Relaxed structures from a DFT study of Al on Si's site at the threading edge (a-type) dislocation in SiC (P63mc)

They can include metastable forms and reference structures, such as a clean host or a free molecule. Learned potentials proposed many of the starting structures, and made any amorphous part.

Carriers that the clean core traps (240 C and 240 Si atoms, charge -2), relaxed in r2SCAN:
480
Lattice="13.9724 -16.1839 0.0157 16.7774 16.1839 -0.0009 0 0 10.0766" pbc="T T T"
Si 7.483 -5.983 0.006
Si 3.007 -3.277 0.007
Si 8.901 -3.333 0.01
Si 11.852 -3.198 0.008
Si 24.57 -3.043 0.015
Si 21.311 -2.875 0.014
Si 9.944 -0.522 0.007
Si 12.96 -0.442 0.006
Si 16.021 -0.379 0.011
Si 26.505 -0.403 0.016
Si 23.36 -0.293 0.042
Si 4.052 2.112 0.009
Si 7.65 2.103 0.021
Si 19.818 2.545 0.008
Si 22.561 2.512 0.021
Si 24.181 5.038 0.008
Si 21.185 5.17 0.015
Si 19.652 7.709 0.005
Si 22.725 7.668 0.006
Si 18.172 10.335 0.002
Si 16.811 13.041 0.001
Si 13.744 13.079 -0.001
Si 4.804 -0.777 0.077
Si 7.108 -0.803 0.111
Si 19.145 -0.251 0.105
C 14.852 -13.964 1.899
C 10.43 -11.253 1.89
C 13.499 -11.274 1.897
C 16.633 -11.307 1.906
C 8.995 -8.602 1.886
C 12.037 -8.606 1.893
C 15.118 -8.585 1.899
C 18.236 -8.553 1.905
C 21.332 -8.526 1.908
C 7.481 -6.017 1.878
C 10.499 -5.966 1.888
C 13.527 -5.905 1.895
C 16.615 -5.838 1.898
C 19.762 -5.7 1.91
C 22.891 -5.723 1.906
C 5.955 -3.48 1.851
C 8.901 -3.366 1.886
C 3.022 -3.272 1.889
C 11.844 -3.225 1.897
C 14.874 -3.167 1.898
C 24.624 -3.075 1.907
C 18.001 -3.046 1.904
C 21.369 -2.844 1.901
C 7.285 -0.76 1.938
C 4.673 -0.688 1.926
C 1.841 -0.496 1.875
C 10.019 -0.544 1.885
C 12.946 -0.455 1.889
C 15.93 -0.396 1.892
C 26.568 -0.415 1.901
C 29.606 -0.446 1.897
C 23.538 -0.315 1.899
C 18.861 -0.139 1.914
C 4.112 2.097 1.895
C 7.506 2.061 1.904
C 10.772 2.218 1.892
C 13.871 2.3 1.882
C 25.509 2.308 1.882
C 28.525 2.251 1.892
C 16.839 2.402 1.863
C 19.757 2.522 1.858
C 22.584 2.455 1.881
C 5.821 4.823 1.892
C 8.975 4.894 1.899
C 12.099 4.979 1.89
C 15.155 5.038 1.882
C 24.188 5.013 1.883
C 18.165 5.088 1.878
C 21.183 5.112 1.884
C 22.721 7.636 1.881
C 10.466 7.684 1.892
C 13.563 7.699 1.887
C 16.615 7.709 1.884
C 19.653 7.679 1.882
C 21.199 10.207 1.876
C 18.179 10.322 1.884
C 12.057 10.388 1.888
C 15.141 10.372 1.886
C 16.822 13.027 1.888
C 13.771 13.059 1.889
Si 13.215 -14.861 2.526
Si 11.921 -12.163 2.525
Si 15.021 -12.181 2.522
Si 10.498 -9.497 2.525
Si 13.567 -9.492 2.525
Si 16.675 -9.483 2.524
Si 19.792 -9.494 2.524
Si 8.998 -6.869 2.524
Si 5.945 -6.835 2.524
Si 12.029 -6.839 2.525
Si 15.097 -6.779 2.524
Si 18.22 -6.688 2.525
Si 21.325 -6.648 2.528
Si 4.448 -4.26 2.516
Si 7.452 -4.302 2.517
Si 10.418 -4.214 2.523
Si 13.409 -4.117 2.524
Si 16.509 -4.022 2.526
Si 26.133 -4.004 2.534
Si 22.941 -3.86 2.544
Si 19.727 -3.781 2.538
Si 5.971 -1.78 2.512
Si 8.719 -1.619 2.522
Si 3.19 -1.51 2.533
Si 11.559 -1.437 2.521
Si 14.537 -1.374 2.519
Si 24.934 -1.299 2.537
Si 28.017 -1.347 2.531
Si 17.621 -1.247 2.529
Si 5.724 0.968 2.468
Si 9.288 1.182 2.504
Si 2.375 1.254 2.504
Si 12.438 1.321 2.513
Si 15.471 1.385 2.512
Si 23.944 1.443 2.521
Si 26.931 1.353 2.527
Si 18.385 1.528 2.499
Si 4.214 3.918 2.499
Si 7.422 3.901 2.499
Si 10.593 4.024 2.509
Si 13.682 4.088 2.513
Si 16.699 4.15 2.511
Si 25.647 4.066 2.522
Si 19.693 4.226 2.525
Si 22.647 4.173 2.531
Si 8.927 6.736 2.514
Si 24.228 6.743 2.524
Si 12.032 6.784 2.516
Si 15.1 6.805 2.517
Si 18.133 6.819 2.521
Si 21.18 6.819 2.526
Si 19.665 9.4 2.523
Si 10.47 9.515 2.516
Si 13.584 9.484 2.517
Si 16.641 9.461 2.52
Si 15.257 12.143 2.519
Si 18.268 12.07 2.522
Si 17.069 14.802 2.516
Si 21.792 -0.938 2.613
Si 21.127 1.475 2.589
C 5.956 -1.867 4.329
C 13.262 -14.866 4.426
C 11.943 -12.17 4.421
C 15.038 -12.185 4.423
C 10.507 -9.505 4.416
C 13.574 -9.499 4.421
C 16.679 -9.489 4.427
C 19.792 -9.513 4.433
C 9.001 -6.878 4.408
C 12.027 -6.851 4.417
C 5.944 -6.838 4.404
C 15.091 -6.788 4.425
C 18.217 -6.704 4.433
C 21.326 -6.675 4.436
C 4.443 -4.285 4.389
C 7.454 -4.331 4.393
C 10.414 -4.241 4.406
C 13.386 -4.133 4.42
C 16.488 -4.033 4.43
C 26.165 -4.014 4.435
C 19.73 -3.809 4.443
C 8.75 -1.697 4.402
C 3.233 -1.53 4.408
C 11.524 -1.464 4.416
C 14.501 -1.395 4.416
C 28.064 -1.358 4.426
C 17.584 -1.268 4.417
C 24.976 -1.305 4.429
C 21.905 -1.231 4.408
C 5.659 1.051 4.414
C 9.257 1.178 4.422
C 2.411 1.258 4.416
C 12.378 1.309 4.418
C 26.974 1.346 4.422
C 15.403 1.372 4.414
C 23.969 1.419 4.411
C 18.303 1.579 4.394
C 21.082 1.643 4.4
C 4.215 3.926 4.41
C 7.411 3.873 4.413
C 10.576 4.01 4.414
C 13.658 4.074 4.413
C 25.663 4.055 4.417
C 16.669 4.155 4.408
C 22.663 4.195 4.409
C 19.654 4.284 4.402
C 8.921 6.716 4.417
C 24.235 6.748 4.41
C 12.03 6.767 4.416
C 15.092 6.802 4.412
C 18.117 6.835 4.405
C 21.178 6.83 4.404
C 19.663 9.396 4.401
C 10.487 9.482 4.421
C 13.595 9.477 4.415
C 16.645 9.463 4.408
C 15.285 12.136 4.411
C 18.287 12.064 4.402
C 17.118 14.787 4.412
C 22.982 -3.949 4.451
Si 14.875 -13.971 5.046
Si 10.434 -11.268 5.045
Si 13.508 -11.283 5.043
Si 16.636 -11.31 5.038
Si 8.995 -8.613 5.044
Si 12.038 -8.617 5.044
Si 15.119 -8.589 5.042
Si 18.237 -8.558 5.043
Si 21.332 -8.534 5.045
Si 7.478 -6.037 5.043
Si 10.495 -5.983 5.044
Si 13.519 -5.913 5.043
Si 16.612 -5.836 5.044
Si 22.912 -5.754 5.048
Si 19.764 -5.703 5.04
Si 5.952 -3.525 5.047
Si 8.894 -3.422 5.049
Si 3.046 -3.287 5.035
Si 11.822 -3.241 5.042
Si 14.853 -3.168 5.041
Si 24.64 -3.072 5.047
Si 17.997 -3.027 5.044
Si 21.437 -2.884 5.045
Si 4.789 -0.704 5.001
Si 12.907 -0.471 5.045
Si 15.924 -0.398 5.037
Si 26.59 -0.426 5.046
Si 23.462 -0.343 5.024
Si 18.961 -0.091 4.961
Si 7.502 2.02 5.037
Si 4.108 2.112 5.02
Si 10.753 2.21 5.037
Si 28.545 2.237 5.046
Si 13.845 2.279 5.04
Si 25.503 2.279 5.046
Si 16.808 2.389 5.047
Si 22.556 2.425 5.027
Si 19.714 2.545 5.03
Si 5.82 4.813 5.029
Si 8.969 4.872 5.026
Si 12.094 4.963 5.032
Si 15.146 5.025 5.036
Si 24.189 5.002 5.044
Si 18.144 5.095 5.039
Si 21.174 5.097 5.033
Si 22.717 7.624 5.042
Si 10.472 7.666 5.032
Si 13.564 7.691 5.036
Si 16.611 7.707 5.038
Si 19.649 7.67 5.039
Si 21.197 10.191 5.041
Si 18.187 10.315 5.037
Si 12.068 10.384 5.036
Si 15.151 10.369 5.037
Si 16.85 13.019 5.036
Si 13.798 13.057 5.034
Si 7.266 -1.017 5.097
Si 9.961 -0.562 5.063
Si 1.913 -0.505 5.056
Si 29.654 -0.455 5.053
C 14.867 -13.966 6.94
C 13.504 -11.27 6.933
C 16.629 -11.303 6.934
C 10.439 -11.249 6.931
C 9.004 -8.583 6.925
C 12.039 -8.597 6.931
C 15.117 -8.583 6.936
C 18.235 -8.567 6.942
C 21.333 -8.539 6.945
C 7.484 -6.003 6.918
C 10.494 -5.948 6.926
C 13.521 -5.896 6.934
C 16.614 -5.841 6.942
C 19.754 -5.728 6.943
C 5.953 -3.501 6.909
C 8.869 -3.351 6.915
C 3.04 -3.283 6.905
C 11.814 -3.218 6.927
C 14.859 -3.161 6.933
C 18.002 -3.06 6.944
C 24.604 -3.062 6.948
C 5.13 -0.785 6.875
C 6.77 -0.809 6.89
C 2.037 -0.509 6.938
C 9.803 -0.547 6.94
C 12.867 -0.463 6.932
C 29.683 -0.451 6.941
C 15.907 -0.407 6.924
C 26.607 -0.419 6.937
C 18.945 -0.301 6.861
C 23.559 -0.336 6.916
C 4.108 2.116 6.924
C 7.584 2.093 6.935
C 10.792 2.232 6.933
C 28.543 2.247 6.935
C 13.87 2.295 6.93
C 25.518 2.3 6.933
C 16.859 2.366 6.93
C 22.626 2.537 6.899
C 19.735 2.579 6.906
C 5.83 4.803 6.93
C 8.993 4.906 6.922
C 12.107 4.987 6.925
C 15.161 5.033 6.925
C 24.206 5.048 6.923
C 18.155 5.115 6.919
C 21.181 5.165 6.905
C 10.469 7.686 6.929
C 13.566 7.706 6.927
C 16.612 7.724 6.922
C 19.647 7.704 6.915
C 22.724 7.663 6.918
C 21.196 10.218 6.914
C 18.182 10.334 6.917
C 12.056 10.399 6.931
C 15.147 10.384 6.925
C 16.848 13.031 6.92
C 13.782 13.067 6.925
C 22.883 -5.732 6.951
C 21.321 -2.867 6.958
Si 4.578 -2.496 7.546
Si 19.515 -2.038 7.55
Si 17.317 0.59 7.548
Si 20.112 0.888 7.548
Si 16.522 -13.107 7.567
Si 13.354 -13.049 7.566
Si 11.986 -10.371 7.564
Si 15.081 -10.385 7.563
Si 18.229 -10.42 7.564
Si 8.958 -10.322 7.567
Si 7.486 -7.721 7.565
Si 10.519 -7.706 7.565
Si 13.566 -7.687 7.563
Si 16.663 -7.659 7.563
Si 19.778 -7.592 7.564
Si 22.878 -7.574 7.57
Si 5.955 -5.187 7.564
Si 8.961 -5.099 7.568
Si 11.967 -5.003 7.563
Si 15.025 -4.957 7.562
Si 18.138 -4.867 7.562
Si 24.488 -4.856 7.568
Si 21.316 -4.749 7.568
Si 7.341 -2.547 7.569
Si 10.246 -2.329 7.564
Si 13.259 -2.252 7.56
Si 16.335 -2.188 7.56
Si 26.252 -2.189 7.568
Si 23.074 -2.072 7.571
Si 3.756 0.341 7.565
Si 8.088 0.338 7.585
Si 0.56 0.446 7.559
Si 11.235 0.454 7.567
Si 14.302 0.514 7.563
Si 25.154 0.533 7.565
Si 28.207 0.478 7.569
Si 22.326 0.837 7.551
Si 5.84 2.933 7.567
Si 9.127 3.097 7.556
Si 12.281 3.194 7.558
Si 27.067 3.168 7.566
Si 15.323 3.253 7.562
Si 24.118 3.311 7.564
Si 18.253 3.379 7.565
Si 21.19 3.463 7.557
Si 7.389 5.786 7.551
Si 10.522 5.868 7.553
Si 13.616 5.918 7.556
Si 22.711 5.944 7.564
Si 16.643 5.968 7.56
Si 19.659 5.982 7.561
Si 21.188 8.502 7.561
Si 12.021 8.602 7.555
Si 15.098 8.612 7.557
Si 18.143 8.586 7.558
Si 19.727 11.154 7.557
Si 13.633 11.288 7.555
Si 16.704 11.261 7.556
Si 18.422 13.9 7.555
Si 15.379 13.96 7.554
C 8.95 -10.314 9.449
C 7.49 -7.702 9.445
C 5.96 -5.154 9.436
C 4.521 -2.481 9.429
C 7.397 -2.505 9.436
C 3.569 0.37 9.434
C 8.28 0.377 9.442
C 11.336 0.478 9.448
C 17.436 0.611 9.435
C 22.041 0.84 9.446
C 20.406 0.873 9.44
C 15.358 3.277 9.443
C 24.092 3.317 9.439
C 18.296 3.385 9.431
C 21.201 3.513 9.424
C 16.656 5.976 9.445
C 19.664 6.004 9.441
C 22.717 5.966 9.441
C 21.194 8.518 9.442
C 18.14 8.597 9.446
C 19.714 11.162 9.447
C 18.375 13.913 9.447
C 15.337 13.968 9.449
C 14.44 -15.724 9.459
C 16.495 -13.097 9.471
C 13.323 -13.037 9.461
C 11.977 -10.36 9.457
C 15.073 -10.378 9.465
C 18.229 -10.424 9.471
C 10.521 -7.697 9.453
C 13.567 -7.677 9.461
C 16.665 -7.657 9.466
C 19.776 -7.589 9.472
C 22.877 -7.573 9.474
C 8.977 -5.08 9.451
C 11.981 -4.987 9.458
C 15.039 -4.947 9.461
C 18.146 -4.865 9.467
C 24.478 -4.853 9.47
C 21.313 -4.759 9.476
C 10.293 -2.305 9.454
C 13.303 -2.236 9.458
C 16.377 -2.178 9.463
C 26.213 -2.184 9.469
C 23.031 -2.08 9.476
C 19.566 -2.047 9.482
C 14.38 0.535 9.452
C 28.135 0.49 9.461
C 25.046 0.552 9.458
C 5.843 2.891 9.465
C 9.155 3.114 9.463
C 12.315 3.213 9.455
C 27.039 3.185 9.451
C 7.389 5.784 9.459
C 10.53 5.878 9.457
C 13.626 5.931 9.45
C 12.019 8.608 9.454
C 15.097 8.619 9.45
C 13.619 11.295 9.452
C 16.689 11.271 9.45
Si 14.817 -13.96 10.085
Si 13.484 -11.263 10.083
Si 16.614 -11.297 10.085
Si 10.417 -11.242 10.083
Si 8.994 -8.58 10.084
Si 12.034 -8.59 10.082
Si 15.114 -8.574 10.082
Si 18.236 -8.558 10.083
Si 21.333 -8.526 10.086
Si 10.502 -5.941 10.083
Si 13.534 -5.882 10.082
Si 16.627 -5.825 10.08
Si 19.756 -5.718 10.088
Si 22.877 -5.716 10.087
Si 5.952 -3.439 10.065
Si 14.899 -3.139 10.083
Si 18.038 -3.033 10.086
Si 1.906 -0.498 10.069
Si 29.598 -0.441 10.088
Si 10.85 2.245 10.078
Si 13.935 2.309 10.074
Si 25.462 2.31 10.081
Si 28.49 2.255 10.083
Si 16.932 2.372 10.067
Si 5.831 4.805 10.069
Si 9.009 4.921 10.076
Si 12.129 4.999 10.074
Si 15.186 5.041 10.074
Si 18.187 5.104 10.081
Si 10.473 7.699 10.072
Si 13.57 7.714 10.074
Si 16.619 7.721 10.078
Si 21.2 10.235 10.08
Si 12.043 10.411 10.072
Si 15.134 10.39 10.075

Carriers that the clean core traps (240 C and 240 Si atoms, charge +2), relaxed in r2SCAN:
480
Lattice="13.9724 -16.1839 0.0157 16.7774 16.1839 -0.0009 0 0 10.0766" pbc="T T T"
Si 19.754 -5.741 0.013
Si 3.011 -3.262 0.004
Si 11.863 -3.206 0.008
Si 9.961 -0.532 0.007
Si 12.972 -0.45 0.007
Si 16.025 -0.388 0.011
Si 23.339 -0.292 0.011
Si 7.633 2.071 0.016
Si 10.85 2.239 0.004
Si 9.001 4.905 0.005
Si 12.126 4.998 0.002
Si 4.821 -0.754 0.06
Si 19.168 -0.258 0.057
C 5.97 -3.462 1.842
C 7.388 -1.004 1.788
C 19.721 2.586 1.848
C 14.82 -13.955 1.9
C 10.422 -11.252 1.888
C 13.487 -11.271 1.898
C 16.612 -11.293 1.909
C 8.996 -8.598 1.88
C 12.037 -8.61 1.891
C 15.113 -8.583 1.902
C 18.234 -8.564 1.91
C 21.33 -8.541 1.912
C 7.485 -6.013 1.871
C 10.513 -5.981 1.882
C 13.534 -5.905 1.896
C 16.623 -5.845 1.901
C 19.763 -5.721 1.914
C 22.894 -5.746 1.907
C 8.937 -3.413 1.87
C 3.04 -3.238 1.887
C 11.865 -3.227 1.897
C 14.897 -3.167 1.9
C 18.026 -3.057 1.905
C 24.613 -3.075 1.903
C 21.376 -2.91 1.895
C 4.729 -0.617 1.931
C 1.851 -0.48 1.874
C 10.058 -0.54 1.897
C 12.988 -0.458 1.892
C 15.995 -0.391 1.899
C 26.522 -0.413 1.9
C 29.592 -0.441 1.898
C 23.412 -0.306 1.902
C 18.975 -0.143 1.89
C 7.471 1.955 1.906
C 4.033 2.146 1.894
C 10.778 2.212 1.896
C 13.882 2.299 1.887
C 25.485 2.304 1.88
C 28.503 2.252 1.892
C 16.854 2.398 1.868
C 22.592 2.483 1.853
C 5.811 4.802 1.898
C 8.96 4.857 1.905
C 12.098 4.973 1.895
C 15.156 5.039 1.884
C 24.191 5.025 1.874
C 18.152 5.114 1.874
C 21.179 5.133 1.877
C 22.722 7.647 1.874
C 10.461 7.667 1.896
C 13.561 7.699 1.889
C 16.612 7.724 1.882
C 19.652 7.697 1.877
C 21.206 10.224 1.87
C 18.184 10.342 1.882
C 12.054 10.387 1.889
C 15.139 10.381 1.885
C 16.824 13.038 1.886
C 13.765 13.064 1.887
Si 13.195 -14.856 2.529
Si 11.913 -12.16 2.526
Si 15.003 -12.173 2.528
Si 10.498 -9.494 2.523
Si 13.563 -9.493 2.527
Si 16.663 -9.48 2.53
Si 19.788 -9.508 2.531
Si 9.003 -6.866 2.52
Si 5.948 -6.822 2.519
Si 12.038 -6.848 2.524
Si 15.096 -6.785 2.527
Si 18.217 -6.71 2.53
Si 21.325 -6.676 2.533
Si 7.464 -4.304 2.512
Si 4.452 -4.244 2.512
Si 10.452 -4.243 2.519
Si 13.424 -4.123 2.526
Si 16.515 -4.039 2.528
Si 26.141 -4.007 2.533
Si 22.97 -3.919 2.536
Si 19.72 -3.844 2.54
Si 5.979 -1.766 2.518
Si 8.825 -1.698 2.523
Si 3.215 -1.473 2.538
Si 11.6 -1.443 2.528
Si 14.575 -1.381 2.518
Si 17.678 -1.268 2.508
Si 24.905 -1.305 2.538
Si 28.001 -1.347 2.532
Si 5.51 1.097 2.511
Si 9.318 1.168 2.523
Si 2.326 1.275 2.513
Si 12.446 1.316 2.518
Si 15.474 1.39 2.512
Si 26.919 1.358 2.527
Si 18.394 1.533 2.489
Si 23.933 1.452 2.529
Si 7.401 3.863 2.514
Si 4.177 3.95 2.511
Si 10.591 4.016 2.516
Si 13.681 4.093 2.517
Si 25.647 4.073 2.521
Si 16.697 4.165 2.511
Si 22.657 4.23 2.524
Si 19.673 4.297 2.522
Si 8.919 6.715 2.52
Si 12.033 6.779 2.52
Si 15.101 6.815 2.519
Si 18.128 6.85 2.519
Si 21.18 6.849 2.521
Si 24.231 6.761 2.519
Si 19.668 9.421 2.519
Si 10.477 9.496 2.519
Si 13.588 9.486 2.518
Si 16.643 9.479 2.519
Si 18.277 12.093 2.521
Si 15.261 12.15 2.519
Si 17.067 14.809 2.517
Si 21.806 -1.17 2.597
Si 21.118 1.788 2.623
C 5.975 -1.835 4.325
C 13.252 -14.862 4.427
C 11.938 -12.169 4.421
C 15.028 -12.181 4.427
C 10.506 -9.502 4.414
C 13.573 -9.5 4.422
C 16.673 -9.487 4.431
C 19.79 -9.522 4.439
C 9.004 -6.874 4.403
C 12.034 -6.855 4.415
C 5.944 -6.83 4.398
C 15.093 -6.792 4.427
C 18.218 -6.715 4.437
C 21.327 -6.685 4.44
C 4.449 -4.268 4.381
C 7.461 -4.325 4.386
C 10.433 -4.251 4.4
C 13.399 -4.137 4.42
C 16.496 -4.046 4.432
C 26.162 -4.014 4.434
C 22.972 -3.927 4.448
C 19.729 -3.828 4.446
C 8.78 -1.716 4.394
C 3.252 -1.506 4.41
C 11.54 -1.473 4.418
C 14.507 -1.407 4.414
C 28.061 -1.358 4.425
C 17.597 -1.317 4.399
C 24.976 -1.308 4.422
C 21.949 -1.236 4.405
C 5.592 1.092 4.429
C 9.26 1.167 4.431
C 2.39 1.272 4.42
C 12.384 1.305 4.423
C 26.973 1.347 4.419
C 15.41 1.379 4.416
C 23.985 1.427 4.409
C 18.312 1.56 4.4
C 21.144 1.643 4.385
C 4.196 3.939 4.418
C 7.401 3.856 4.421
C 10.575 4.003 4.42
C 13.659 4.076 4.417
C 25.663 4.06 4.414
C 16.676 4.156 4.409
C 22.668 4.208 4.4
C 19.665 4.259 4.399
C 8.919 6.703 4.422
C 12.028 6.768 4.419
C 15.096 6.804 4.413
C 18.125 6.834 4.402
C 21.176 6.834 4.398
C 24.234 6.756 4.404
C 19.666 9.408 4.396
C 10.48 9.487 4.423
C 13.596 9.478 4.415
C 16.651 9.468 4.406
C 15.287 12.14 4.41
C 18.294 12.078 4.4
C 17.122 14.795 4.412
Si 10.439 -11.261 5.045
Si 13.503 -11.279 5.046
Si 16.621 -11.302 5.046
Si 8.999 -8.606 5.041
Si 12.041 -8.618 5.044
Si 15.114 -8.592 5.047
Si 18.233 -8.573 5.05
Si 7.481 -6.034 5.038
Si 10.505 -5.992 5.042
Si 13.523 -5.92 5.045
Si 16.611 -5.856 5.049
Si 5.958 -3.517 5.037
Si 8.916 -3.445 5.044
Si 3.053 -3.268 5.033
Si 11.835 -3.251 5.045
Si 14.859 -3.184 5.047
Si 4.803 -0.671 5.01
Si 26.605 -0.42 5.047
Si 23.525 -0.317 5.036
Si 7.48 2.016 5.05
Si 4.068 2.137 5.042
Si 10.75 2.208 5.049
Si 28.546 2.243 5.049
Si 13.834 2.291 5.047
Si 25.528 2.294 5.049
Si 19.732 2.528 5.049
Si 22.613 2.46 5.038
Si 5.808 4.807 5.037
Si 8.965 4.86 5.033
Si 12.088 4.965 5.038
Si 15.141 5.034 5.04
Si 24.201 5.021 5.042
Si 18.149 5.101 5.042
Si 21.178 5.112 5.033
Si 22.718 7.635 5.038
Si 10.467 7.66 5.037
Si 13.564 7.693 5.038
Si 16.614 7.714 5.038
Si 19.651 7.685 5.037
Si 21.2 10.205 5.037
Si 18.191 10.328 5.035
Si 12.07 10.381 5.038
Si 15.154 10.372 5.037
Si 16.854 13.026 5.036
Si 13.803 13.057 5.035
Si 14.859 -13.963 5.052
Si 21.33 -8.553 5.052
Si 22.904 -5.765 5.056
Si 19.762 -5.741 5.05
Si 17.999 -3.079 5.056
Si 24.653 -3.077 5.054
Si 21.406 -2.939 5.08
Si 7.307 -1.075 5.129
Si 9.98 -0.566 5.064
Si 1.915 -0.494 5.058
Si 12.904 -0.471 5.053
Si 15.859 -0.377 5.054
Si 29.657 -0.45 5.054
Si 18.628 -0.068 5.132
Si 16.793 2.412 5.056
C 14.856 -13.962 6.944
C 13.498 -11.269 6.935
C 16.619 -11.302 6.941
C 10.435 -11.248 6.93
C 9.004 -8.58 6.92
C 12.04 -8.599 6.93
C 15.114 -8.584 6.939
C 18.233 -8.576 6.948
C 7.486 -5.999 6.911
C 10.501 -5.952 6.922
C 13.524 -5.899 6.934
C 16.616 -5.849 6.945
C 19.753 -5.742 6.949
C 5.952 -3.498 6.894
C 8.885 -3.361 6.904
C 3.046 -3.27 6.903
C 11.823 -3.223 6.927
C 14.867 -3.166 6.936
C 18.006 -3.072 6.947
C 24.601 -3.064 6.948
C 5.144 -0.776 6.877
C 6.783 -0.809 6.892
C 9.815 -0.555 6.936
C 2.039 -0.502 6.94
C 12.873 -0.467 6.936
C 15.908 -0.408 6.932
C 26.6 -0.419 6.937
C 29.68 -0.448 6.942
C 18.939 -0.308 6.902
C 23.553 -0.335 6.911
C 4.091 2.124 6.938
C 7.579 2.085 6.94
C 10.792 2.226 6.942
C 28.536 2.248 6.937
C 13.873 2.296 6.936
C 25.516 2.302 6.933
C 16.861 2.371 6.934
C 22.628 2.545 6.896
C 19.739 2.577 6.904
C 5.824 4.795 6.937
C 8.989 4.895 6.929
C 12.106 4.985 6.93
C 15.162 5.037 6.927
C 18.158 5.12 6.917
C 24.204 5.055 6.919
C 21.179 5.173 6.899
C 10.467 7.681 6.933
C 13.566 7.706 6.928
C 16.614 7.73 6.92
C 19.647 7.713 6.911
C 22.722 7.671 6.912
C 21.197 10.227 6.909
C 18.185 10.344 6.915
C 12.054 10.397 6.931
C 15.147 10.388 6.924
C 16.85 13.038 6.919
C 13.781 13.067 6.924
C 21.331 -8.55 6.95
C 22.88 -5.735 6.954
C 21.31 -2.872 6.969
Si 7.353 -2.571 7.547
Si 4.583 -2.485 7.543
Si 22.331 0.846 7.538
Si 21.195 3.482 7.549
Si 16.503 -13.101 7.574
Si 13.347 -13.045 7.569
Si 11.985 -10.369 7.565
Si 15.073 -10.385 7.568
Si 18.221 -10.429 7.571
Si 8.962 -10.314 7.563
Si 7.488 -7.715 7.559
Si 10.522 -7.709 7.562
Si 13.565 -7.691 7.565
Si 16.659 -7.671 7.569
Si 19.775 -7.613 7.571
Si 22.875 -7.589 7.574
Si 5.957 -5.184 7.556
Si 8.969 -5.109 7.561
Si 11.972 -5.01 7.563
Si 15.026 -4.968 7.566
Si 18.135 -4.891 7.568
Si 24.491 -4.865 7.569
Si 21.312 -4.779 7.575
Si 10.257 -2.337 7.561
Si 13.263 -2.26 7.564
Si 16.333 -2.202 7.566
Si 26.259 -2.191 7.567
Si 19.515 -2.079 7.562
Si 23.08 -2.08 7.568
Si 3.752 0.348 7.566
Si 8.109 0.338 7.569
Si 0.557 0.45 7.56
Si 11.239 0.451 7.571
Si 14.289 0.519 7.573
Si 25.16 0.538 7.567
Si 28.208 0.481 7.57
Si 17.275 0.617 7.588
Si 20.117 0.899 7.552
Si 5.826 2.929 7.573
Si 9.12 3.09 7.564
Si 12.275 3.196 7.565
Si 27.069 3.174 7.567
Si 15.313 3.267 7.569
Si 24.128 3.326 7.559
Si 18.251 3.395 7.563
Si 7.383 5.773 7.558
Si 10.516 5.861 7.558
Si 13.611 5.922 7.56
Si 16.641 5.981 7.56
Si 19.659 5.999 7.558
Si 22.714 5.958 7.559
Si 21.188 8.514 7.556
Si 12.019 8.598 7.557
Si 15.097 8.617 7.557
Si 18.143 8.6 7.556
Si 19.729 11.166 7.554
Si 13.635 11.288 7.555
Si 16.705 11.268 7.555
Si 18.424 13.908 7.555
Si 15.382 13.963 7.554
C 8.949 -10.309 9.444
C 7.491 -7.698 9.438
C 10.523 -7.7 9.449
C 5.962 -5.151 9.429
C 8.986 -5.09 9.441
C 4.529 -2.465 9.432
C 7.411 -2.539 9.4
C 3.569 0.378 9.437
C 8.305 0.368 9.422
C 20.407 0.892 9.432
C 22.038 0.856 9.428
C 15.361 3.278 9.449
C 24.093 3.326 9.431
C 18.293 3.394 9.427
C 21.198 3.529 9.415
C 16.653 5.984 9.444
C 19.662 6.015 9.437
C 22.716 5.975 9.435
C 21.193 8.527 9.438
C 15.094 8.623 9.45
C 18.139 8.608 9.444
C 19.717 11.176 9.444
C 16.688 11.278 9.449
C 18.376 13.921 9.446
C 15.333 13.971 9.449
C 14.433 -15.721 9.461
C 16.475 -13.091 9.475
C 13.309 -13.035 9.463
C 11.971 -10.361 9.456
C 15.063 -10.377 9.468
C 18.223 -10.432 9.478
C 13.566 -7.678 9.461
C 16.665 -7.663 9.47
C 19.775 -7.6 9.478
C 22.874 -7.582 9.477
C 11.987 -4.99 9.457
C 15.045 -4.951 9.464
C 18.15 -4.873 9.47
C 24.475 -4.857 9.47
C 21.313 -4.772 9.479
C 10.304 -2.309 9.453
C 13.316 -2.24 9.46
C 16.389 -2.181 9.466
C 26.208 -2.185 9.467
C 19.576 -2.057 9.481
C 23.024 -2.083 9.471
C 11.351 0.472 9.453
C 14.396 0.533 9.459
C 25.025 0.548 9.463
C 28.122 0.489 9.463
C 17.448 0.611 9.454
C 5.832 2.879 9.473
C 9.146 3.096 9.476
C 12.316 3.209 9.461
C 27.029 3.185 9.452
C 7.384 5.773 9.466
C 10.523 5.867 9.464
C 13.624 5.93 9.454
C 12.015 8.604 9.456
C 13.615 11.296 9.451
Si 14.799 -13.956 10.087
Si 13.475 -11.262 10.085
Si 16.6 -11.293 10.089
Si 10.414 -11.238 10.081
Si 8.996 -8.574 10.078
Si 12.034 -8.593 10.082
Si 15.108 -8.576 10.085
Si 18.231 -8.57 10.088
Si 21.331 -8.541 10.09
Si 7.486 -5.981 10.075
Si 10.51 -5.949 10.078
Si 13.535 -5.888 10.082
Si 16.625 -5.838 10.083
Si 22.884 -5.735 10.084
Si 5.955 -3.439 10.053
Si 8.918 -3.352 10.07
Si 14.904 -3.15 10.083
Si 18.041 -3.052 10.081
Si 24.577 -3.052 10.081
Si 21.321 -2.906 10.067
Si 7.12 -0.834 10.076
Si 1.902 -0.491 10.066
Si 26.498 -0.406 10.087
Si 29.592 -0.439 10.088
Si 4.026 2.126 10.075
Si 13.933 2.311 10.079
Si 25.46 2.315 10.077
Si 28.482 2.256 10.084
Si 16.928 2.386 10.069
Si 22.565 2.534 10.058
Si 19.814 2.571 10.058
Si 5.823 4.797 10.074
Si 15.183 5.051 10.076
Si 18.181 5.126 10.074
Si 24.185 5.054 10.074
Si 21.184 5.195 10.081
Si 10.472 7.688 10.075
Si 13.569 7.716 10.075
Si 16.618 7.736 10.076
Si 19.65 7.728 10.077
Si 22.726 7.682 10.076
Si 21.2 10.246 10.073
Si 18.173 10.35 10.076
Si 12.046 10.405 10.072
Si 15.135 10.395 10.075
Si 16.812 13.048 10.076
Si 13.747 13.078 10.073
